Relaxed structures: Fm-3m NaF(100) on I4/mmm Ba2SnO4(001)

8 cells of NaF(100) on 5 of Ba2SnO4(001), with [010] along [2-10]; the film is strained by +1.9% and +1.9% in the plane and −0.4% along its normal. The learned potential PET-MAD placed the film on the substrate, for up to three pairs of terminations. DFT then relaxed up to 6 Å on each side of the interface, with the rest of the substrate held and the rest of the film rigid, and the same atoms of each slab alone.

The interface (30 Ba, 64 F, 64 Na, 60 O and 15 Sn atoms), relaxed in r2SCAN+rVV10:
233
Lattice="4.1438 8.2876 0 -8.2876 4.1438 0 0 0 50.4" pbc="T T F"
O -0.004 0.004 7.246
O -4.148 4.147 7.246
O -0.004 4.147 7.246
O -4.148 8.291 7.246
O -0.004 8.291 7.246
Ba -2.071 2.072 7.343
Ba -6.215 6.216 7.343
Ba -2.071 6.216 7.343
Ba 2.072 6.216 7.343
Ba -2.071 10.36 7.343
Sn -0.004 0.001 9.285
O -4.146 2.074 9.288
O -0.002 2.074 9.288
O -6.219 4.144 9.288
Sn -4.148 4.145 9.285
O -2.075 4.144 9.288
Sn -0.004 4.145 9.285
O 2.069 4.144 9.288
O -4.146 6.217 9.288
O -0.002 6.217 9.288
Sn -4.148 8.289 9.285
O -2.075 8.288 9.288
Sn -0.004 8.289 9.285
O 2.069 8.288 9.288
O -4.146 10.361 9.288
Ba -2.076 2.071 11.23
Ba -6.22 6.215 11.23
Ba -2.076 6.215 11.23
Ba 2.068 6.215 11.23
Ba -2.076 10.359 11.23
O -0.001 0.005 11.354
O -4.145 4.149 11.354
O -0.001 4.149 11.354
O -4.145 8.292 11.354
O -0.001 8.292 11.354
O -2.072 2.072 13.851
O -6.216 6.216 13.851
O -2.072 6.216 13.851
O 2.072 6.216 13.851
O -2.072 10.359 13.851
Ba 0 0 13.975
Ba -4.144 4.144 13.975
Ba 0 4.144 13.975
Ba -4.144 8.288 13.975
Ba 0 8.288 13.975
O -4.144 2.072 15.921
Sn -2.072 2.072 15.921
O 0 2.072 15.921
O -6.216 4.144 15.921
O -2.072 4.144 15.921
O 2.072 4.144 15.921
Sn -6.216 6.216 15.921
O -4.144 6.216 15.921
Sn -2.072 6.216 15.921
O 0 6.216 15.921
Sn 2.072 6.216 15.921
O -2.072 8.288 15.921
O 2.072 8.288 15.921
O -4.144 10.359 15.921
Sn -2.072 10.359 15.921
Ba 0 0 17.868
Ba -4.144 4.144 17.868
Ba 0 4.144 17.868
Ba -4.144 8.288 17.868
Ba 0 8.288 17.868
O -2.072 2.072 17.992
O -6.216 6.216 17.992
O -2.072 6.216 17.992
O 2.072 6.216 17.992
O -2.072 10.359 17.992
O -4.129 4.12 20.476
O 0.006 4.143 20.49
O -4.163 8.31 20.472
O 0.033 8.307 20.514
O 4.115 8.283 20.52
Ba -2.071 2.058 20.619
Ba -6.228 6.214 20.602
Ba -2.06 6.219 20.597
Ba 2.073 6.234 20.618
Ba -2.072 10.363 20.614
O -6.203 4.134 22.527
Sn -4.136 4.143 22.543
O -2.063 4.136 22.542
O -4.146 6.217 22.483
Sn -4.152 8.291 22.538
O -2.083 8.305 22.507
O -4.124 2.084 22.593
O -0.008 2.073 22.578
Sn 0.005 4.147 22.557
O 2.069 4.15 22.552
O 0.015 6.224 22.555
Sn -0.001 8.305 22.591
O -4.162 10.351 22.582
Sn -4.145 12.422 22.596
O 2.069 8.294 22.657
Ba -6.164 6.176 24.441
Ba -2.101 6.254 24.415
Ba -2.024 2.162 24.507
Ba 2.014 6.149 24.511
Ba -2.089 10.348 24.512
O -8.178 4.122 24.627
O -4.104 4.222 24.597
O 0.001 4.172 24.614
O -4.153 8.215 24.59
O -0.136 8.294 24.631
Na -3.675 4.482 26.945
Na -4.38 7.892 26.931
F -5.682 5.779 27.109
F -2.358 6.59 27.083
Na -1.165 8.568 27.11
F -4.607 2.422 27.187
F -1.601 3.443 27.193
Na -6.743 3.768 27.248
F 1.837 4.737 27.169
Na -0.305 5.482 27.174
F -3.343 9.932 27.162
Na 0.536 2.681 27.262
Na 2.923 6.807 27.445
F 0.828 7.539 27.375
F -0.467 0.637 27.464
Na -2.568 1.38 27.487
F -3.542 4.608 29.413
Na -5.547 5.723 29.434
Na -2.45 6.643 29.403
F -4.465 7.752 29.407
Na -4.576 2.546 29.483
F 0.655 2.621 29.511
F -6.599 3.636 29.502
Na -1.487 3.575 29.499
Na 1.763 4.636 29.48
F -0.374 5.583 29.468
F -1.369 8.7 29.454
Na -3.395 9.782 29.474
Na -0.371 0.538 29.638
F -2.504 1.496 29.634
F 2.811 6.692 29.611
Na 0.673 7.642 29.587
Na -3.5 4.621 31.748
F -2.443 6.675 31.741
Na -4.496 7.732 31.746
F -0.365 0.496 31.837
Na -2.467 1.513 31.833
F -4.537 2.549 31.778
Na 0.668 2.576 31.787
Na -6.582 3.597 31.784
F -1.428 3.585 31.782
F 1.718 4.623 31.777
Na -0.377 5.631 31.771
F -5.551 5.677 31.753
Na 2.762 6.683 31.823
F 0.663 7.699 31.815
Na -1.401 8.743 31.766
F -3.448 9.793 31.773
Na -0.37 0.476 34.061
F -2.442 1.512 34.061
Na -4.514 2.548 34.061
F 0.666 2.548 34.061
F -6.586 3.584 34.061
Na -1.406 3.584 34.061
F -3.478 4.62 34.061
Na 1.702 4.62 34.061
Na -5.55 5.656 34.061
F -0.37 5.656 34.061
Na -2.442 6.692 34.061
F 2.738 6.692 34.061
F -4.514 7.728 34.061
Na 0.666 7.728 34.061
F -1.406 8.764 34.061
Na -3.478 9.8 34.061
F -0.37 0.476 36.323
Na -2.442 1.512 36.323
F -4.514 2.548 36.323
Na 0.666 2.548 36.323
Na -6.586 3.584 36.323
F -1.406 3.584 36.323
Na -3.478 4.62 36.323
F 1.702 4.62 36.323
F -5.55 5.656 36.323
Na -0.37 5.656 36.323
F -2.442 6.692 36.323
Na 2.738 6.692 36.323
Na -4.514 7.728 36.323
F 0.666 7.728 36.323
Na -1.406 8.764 36.323
F -3.478 9.8 36.323
Na -0.37 0.476 38.586
F -2.442 1.512 38.586
Na -4.514 2.548 38.586
F 0.666 2.548 38.586
F -6.586 3.584 38.586
Na -1.406 3.584 38.586
F -3.478 4.62 38.586
Na 1.702 4.62 38.586
Na -5.55 5.656 38.586
F -0.37 5.656 38.586
Na -2.442 6.692 38.586
F 2.738 6.692 38.586
F -4.514 7.728 38.586
Na 0.666 7.728 38.586
F -1.406 8.764 38.586
Na -3.478 9.8 38.586
F -0.364 0.481 40.862
Na -2.436 1.516 40.866
F -4.508 2.552 40.862
Na 0.672 2.552 40.866
Na -6.579 3.588 40.866
F -1.4 3.588 40.862
Na -3.471 4.624 40.866
F 1.708 4.624 40.862
F -5.544 5.66 40.862
Na -0.364 5.66 40.866
F -2.436 6.696 40.862
Na 2.744 6.696 40.866
Na -4.508 7.732 40.866
F 0.672 7.732 40.862
Na -1.4 8.768 40.866
F -3.472 9.804 40.862
Na -0.369 0.475 43.127
Na -4.513 2.547 43.127
Na -1.405 3.583 43.127
Na 1.703 4.619 43.127
Na -5.549 5.655 43.127
Na -2.441 6.691 43.127
Na 0.667 7.727 43.127
Na -3.477 9.799 43.127
F -2.441 1.512 43.16
F 0.667 2.548 43.16
F -6.584 3.584 43.16
F -3.476 4.62 43.16
F -0.369 5.656 43.16
F 2.739 6.692 43.16
F -4.512 7.728 43.16
F -1.405 8.764 43.16

The strained slab of Fm-3m NaF(100) alone (64 F and 64 Na atoms), relaxed in r2SCAN+rVV10:
128
Lattice="4.1438 8.2876 0 -8.2876 4.1438 0 0 0 30.24" pbc="T T F"
F -0.372 0.478 7.16
Na -2.443 1.513 7.176
Na 0.665 2.55 7.176
F -4.515 2.551 7.159
Na -6.586 3.586 7.176
F -1.408 3.585 7.16
Na -3.482 4.618 7.177
F 1.701 4.622 7.16
F -5.552 5.658 7.16
Na -0.372 5.657 7.176
F -2.444 6.693 7.159
Na 2.737 6.693 7.176
Na -4.515 7.728 7.176
F 0.664 7.73 7.159
Na -1.408 8.765 7.176
F -3.479 9.802 7.159
Na -0.372 0.479 9.442
F -2.444 1.515 9.445
Na -4.516 2.551 9.443
F 0.664 2.551 9.446
F -6.588 3.587 9.445
Na -1.409 3.586 9.442
F -3.48 4.623 9.446
Na 1.699 4.623 9.442
Na -5.552 5.659 9.443
F -0.372 5.659 9.445
Na -2.444 6.695 9.441
F 2.736 6.695 9.445
F -4.516 7.731 9.445
Na 0.664 7.73 9.441
F -1.408 8.767 9.445
Na -3.481 9.802 9.442
F -0.372 0.48 11.721
Na -2.444 1.514 11.721
F -4.516 2.552 11.721
Na 0.664 2.551 11.721
Na -6.589 3.587 11.722
F -1.407 3.588 11.721
Na -3.479 4.624 11.721
F 1.7 4.624 11.721
F -5.552 5.66 11.721
Na -0.372 5.659 11.721
F -2.443 6.696 11.721
Na 2.735 6.695 11.721
Na -4.516 7.731 11.721
F 0.664 7.732 11.721
Na -1.409 8.767 11.721
F -3.48 9.804 11.721
Na -0.372 0.481 13.996
F -2.444 1.517 13.996
Na -4.516 2.553 13.996
F 0.664 2.552 13.996
F -6.588 3.588 13.996
Na -1.408 3.588 13.996
F -3.48 4.624 13.996
Na 1.7 4.624 13.996
Na -5.552 5.66 13.996
F -0.372 5.66 13.996
Na -2.444 6.696 13.996
F 2.736 6.696 13.996
F -4.516 7.732 13.996
Na 0.664 7.732 13.996
F -1.408 8.768 13.996
Na -3.48 9.804 13.996
F -0.372 0.481 16.259
Na -2.444 1.517 16.259
F -4.516 2.553 16.259
Na 0.664 2.552 16.259
Na -6.588 3.588 16.259
F -1.408 3.588 16.259
Na -3.48 4.624 16.259
F 1.7 4.624 16.259
F -5.552 5.66 16.259
Na -0.372 5.66 16.259
F -2.444 6.696 16.259
Na 2.736 6.696 16.259
Na -4.516 7.732 16.259
F 0.664 7.732 16.259
Na -1.408 8.768 16.259
F -3.48 9.804 16.259
Na -0.372 0.481 18.522
F -2.444 1.517 18.522
Na -4.516 2.553 18.522
F 0.664 2.552 18.522
F -6.588 3.588 18.522
Na -1.408 3.588 18.522
F -3.48 4.624 18.522
Na 1.7 4.624 18.522
Na -5.552 5.66 18.522
F -0.372 5.66 18.522
Na -2.444 6.696 18.522
F 2.736 6.696 18.522
F -4.516 7.732 18.522
Na 0.664 7.732 18.522
F -1.408 8.768 18.522
Na -3.48 9.804 18.522
F -0.366 0.485 20.798
Na -2.438 1.52 20.802
F -4.51 2.557 20.798
Na 0.67 2.556 20.802
Na -6.581 3.592 20.802
F -1.402 3.593 20.798
Na -3.473 4.628 20.802
F 1.706 4.629 20.798
F -5.545 5.665 20.798
Na -0.366 5.664 20.802
F -2.438 6.701 20.798
Na 2.742 6.7 20.802
Na -4.509 7.736 20.802
F 0.67 7.736 20.798
Na -1.401 8.772 20.802
F -3.474 9.808 20.798
Na -0.371 0.479 23.063
F -2.442 1.517 23.096
Na -4.515 2.551 23.063
F 0.666 2.553 23.096
F -6.586 3.589 23.096
Na -1.407 3.587 23.063
F -3.478 4.625 23.096
Na 1.701 4.623 23.063
Na -5.551 5.659 23.063
F -0.371 5.66 23.096
Na -2.443 6.695 23.063
F 2.737 6.696 23.096
F -4.514 7.732 23.096
Na 0.665 7.731 23.063
F -1.406 8.768 23.096
Na -3.479 9.803 23.063
